Relaxed structures: R-3m RbErS2(0001) on F-43m GaAs(111)B

4 cells of RbErS2(0001) on 4 of GaAs(111)B, with [2-1-10] along [10-1]; the film is strained by −0.1% and −0.1% in the plane and +0.0% along its normal. The learned potential PET-MAD placed the film on the substrate, for up to three pairs of terminations. DFT then relaxed up to 6 Å on each side of the interface, with the rest of the substrate held and the rest of the film rigid, and the same atoms of each slab alone.

The interface (28 As, 12 Er, 28 Ga, 12 Rb and 24 S atoms), relaxed in r2SCAN+rVV10:
104
Lattice="7.9899 0 0 -3.9949 6.9194 0 0 0 60.48" pbc="T T F"
As -0.003 0.291 7.842
Ga 3.992 2.481 7.758
As -1.746 3.308 7.841
As 1.741 3.31 7.839
Ga -2.154 5.673 7.759
Ga 2.153 5.671 7.754
As 0 6.915 7.902
Ga 0.002 0.004 10.323
Ga -1.991 3.454 10.323
Ga 1.993 3.455 10.321
Ga 0.003 6.918 10.398
As 1.993 1.155 11.188
As 6.001 1.155 11.188
As 0.002 4.604 11.188
As 3.996 4.611 11.178
Ga 1.998 1.153 13.624
Ga 5.992 1.153 13.624
Ga 0 4.613 13.624
Ga 3.995 4.613 13.624
As 0 2.307 14.44
As 3.995 2.307 14.44
As -1.998 5.766 14.44
As 1.998 5.766 14.44
Ga 0 2.307 16.886
Ga 3.995 2.307 16.886
Ga -1.998 5.766 16.886
Ga 1.998 5.766 16.886
As 0 0 17.702
As 3.995 0 17.702
As -1.997 3.46 17.702
As 1.997 3.46 17.702
Ga 0 0 20.148
Ga 3.995 0 20.148
Ga -1.997 3.46 20.148
Ga 1.997 3.46 20.148
As 1.998 1.153 20.964
As 5.992 1.153 20.964
As 0 4.613 20.964
As 3.995 4.613 20.964
Ga 1.998 1.153 23.41
Ga 5.992 1.153 23.41
Ga 0 4.613 23.41
Ga 3.995 4.613 23.41
As 0.01 2.313 24.228
As 3.979 2.315 24.236
As -2 5.766 24.179
As 1.996 5.751 24.244
Ga -2.018 5.765 26.598
Ga -0.148 2.238 26.685
Ga 4.135 2.224 26.701
Ga 1.98 5.961 26.712
As 1.999 3.471 27.375
As -2.002 3.508 27.606
As -3.958 6.917 27.599
As -0.078 6.903 27.613
Ga 1.921 3.362 29.762
Rb 5.942 1.125 29.996
Rb -2.066 5.725 30.12
S 1.901 3.395 31.99
S 5.9 3.388 32.345
S -0.068 6.875 32.343
S 3.89 6.868 32.347
Er 1.91 1.04 33.707
Er -0.138 4.585 33.706
Er 3.964 4.589 33.718
Er 5.904 1.096 33.789
S -0.035 2.28 35.173
S 3.855 2.278 35.175
S 1.909 5.648 35.173
S -2.084 5.71 35.198
Rb 1.907 3.403 37.538
Rb 5.902 3.403 37.538
Rb -0.091 6.863 37.538
Rb 3.904 6.863 37.538
S 1.907 1.097 39.882
S 5.902 1.097 39.882
S -0.091 4.556 39.882
S 3.904 4.556 39.882
Er -0.091 2.25 41.343
Er 3.904 2.25 41.343
Er -2.088 5.71 41.343
Er 1.907 5.71 41.343
S 1.907 3.403 42.803
S 5.902 3.403 42.803
S -0.091 6.863 42.803
S 3.904 6.863 42.803
Rb 1.907 1.097 45.147
Rb 5.902 1.097 45.147
Rb -0.091 4.556 45.147
Rb 3.904 4.556 45.147
S -0.08 2.241 47.467
S 3.891 2.255 47.467
S -2.102 5.715 47.467
S 1.917 5.701 47.467
Er 1.892 3.408 48.988
Er 5.917 3.39 48.956
Er -0.076 6.85 48.956
Er 3.889 6.868 48.988
S 5.899 1.098 50.45
S -0.093 4.558 50.45
S 1.908 1.094 50.47
S 3.905 4.554 50.47
Rb 3.922 2.239 52.531
Rb -2.071 5.699 52.531

The strained slab of R-3m RbErS2(0001) alone (12 Er, 12 Rb and 24 S atoms), relaxed in r2SCAN+rVV10:
48
Lattice="7.9899 0 0 -3.9949 6.9194 0 0 0 35.84" pbc="T T F"
Rb 3.912 2.286 6.828
Rb -2.081 5.746 6.828
S 5.922 3.432 8.839
S -0.07 6.892 8.839
S 1.926 3.433 8.851
S 3.923 6.892 8.851
Er 1.909 1.136 10.321
Er 5.942 1.113 10.295
Er -0.05 4.573 10.295
Er 3.906 4.596 10.321
S -0.08 2.284 11.772
S 3.937 2.272 11.769
S -2.056 5.731 11.769
S 1.917 5.744 11.772
Rb 1.927 3.432 14.117
Rb 5.922 3.432 14.117
Rb -0.07 6.891 14.117
Rb 3.925 6.891 14.117
S 1.927 1.125 16.46
S 5.922 1.125 16.46
S -0.07 4.585 16.46
S 3.925 4.585 16.46
Er -0.07 2.279 17.921
Er 3.925 2.279 17.921
Er -2.068 5.738 17.921
Er 1.927 5.738 17.921
S 1.927 3.432 19.382
S 5.922 3.432 19.382
S -0.07 6.891 19.382
S 3.925 6.891 19.382
Rb 1.927 1.125 21.726
Rb 5.922 1.125 21.726
Rb -0.07 4.585 21.726
Rb 3.925 4.585 21.726
S -0.06 2.27 24.046
S 3.911 2.284 24.046
S -2.081 5.743 24.046
S 1.937 5.729 24.046
Er 5.937 3.419 25.534
Er -0.055 6.879 25.534
Er 1.912 3.437 25.566
Er 3.91 6.896 25.566
S 1.928 1.123 27.048
S 5.92 1.127 27.028
S -0.073 4.586 27.028
S 3.925 4.583 27.048
Rb 3.942 2.267 29.11
Rb -2.05 5.727 29.11

The interface (28 As, 12 Er, 28 Ga, 12 Rb and 24 S atoms), relaxed in r2SCAN+rVV10:
104
Lattice="7.9899 0 0 -3.9949 6.9194 0 0 0 61.44" pbc="T T F"
As -2.003 5.761 6.825
Ga -2.003 3.704 8.383
Ga -3.782 6.794 8.392
Ga -0.223 6.79 8.394
As 5.984 1.148 8.912
Ga 1.994 3.463 9.267
As 1.994 1.129 9.531
As -0.03 4.619 9.532
As 4.017 4.624 9.535
Ga 5.992 1.155 11.629
Ga 1.997 1.166 11.953
Ga 0.011 4.606 11.953
Ga 3.985 4.607 11.956
As 0 2.307 12.687
As 3.995 2.307 12.687
As -1.998 5.766 12.687
As 1.998 5.766 12.687
Ga 0 2.307 15.134
Ga 3.995 2.307 15.134
Ga -1.998 5.766 15.134
Ga 1.998 5.766 15.134
As 0 0 15.949
As 3.995 0 15.949
As -1.997 3.46 15.949
As 1.997 3.46 15.949
Ga 0 0 18.395
Ga 3.995 0 18.395
Ga -1.997 3.46 18.395
Ga 1.997 3.46 18.395
As 1.998 1.153 19.211
As 5.992 1.153 19.211
As 0 4.613 19.211
As 3.995 4.613 19.211
Ga 1.998 1.153 21.657
Ga 5.992 1.153 21.657
Ga 0 4.613 21.657
Ga 3.995 4.613 21.657
As 0 2.307 22.473
As 3.995 2.307 22.473
As -1.998 5.766 22.473
As 1.998 5.766 22.473
Ga -0.009 2.286 24.925
Ga 3.987 2.311 24.931
Ga -2.019 5.778 24.925
Ga 2.007 5.78 24.923
As -1.986 3.472 25.746
As 1.968 3.475 25.739
As 3.99 6.918 25.734
As -0.006 6.904 25.752
Ga 3.987 0.461 28.149
Ga 2.418 3.224 28.121
Ga 5.566 3.232 28.136
Ga 3.989 6.897 28.168
As 1.925 1.129 29.214
As 6.052 1.117 29.222
As 3.975 4.671 29.256
Rb 3.988 2.188 32.137
Rb -0.002 2.167 32.167
S 1.994 1.025 34.381
S 5.987 1.026 34.38
S -0.007 4.46 34.395
S 3.988 4.461 34.401
Er 1.99 3.335 35.829
Er 5.984 3.335 35.829
Er -0.007 6.765 35.79
Er 3.988 6.765 35.792
S -0.012 2.159 37.306
S 3.983 2.158 37.305
S -2.007 5.643 37.302
S 1.987 5.643 37.302
Rb 1.986 1.019 39.637
Rb 5.981 1.019 39.637
Rb -0.012 4.478 39.637
Rb 3.983 4.478 39.637
S 1.986 3.325 41.98
S 5.981 3.325 41.98
S -0.012 6.785 41.98
S 3.983 6.785 41.98
Er -0.012 2.172 43.441
Er 3.983 2.172 43.441
Er -2.009 5.632 43.441
Er 1.986 5.632 43.441
S 1.986 1.019 44.902
S 5.981 1.019 44.902
S -0.012 4.478 44.902
S 3.983 4.478 44.902
Rb 1.986 3.325 47.245
Rb 5.981 3.325 47.245
Rb -0.012 6.785 47.245
Rb 3.983 6.785 47.245
S -0.014 2.186 49.566
S 3.981 2.186 49.566
S -2.012 5.619 49.566
S 1.983 5.619 49.566
Er 1.982 0.999 51.054
Er 5.977 0.999 51.054
Er -0.015 4.494 51.086
Er 3.98 4.494 51.086
S -0.012 6.788 52.548
S 3.983 6.788 52.548
S 1.984 3.323 52.568
S 5.979 3.323 52.568
Rb -0.013 2.151 54.629
Rb 3.982 2.151 54.629
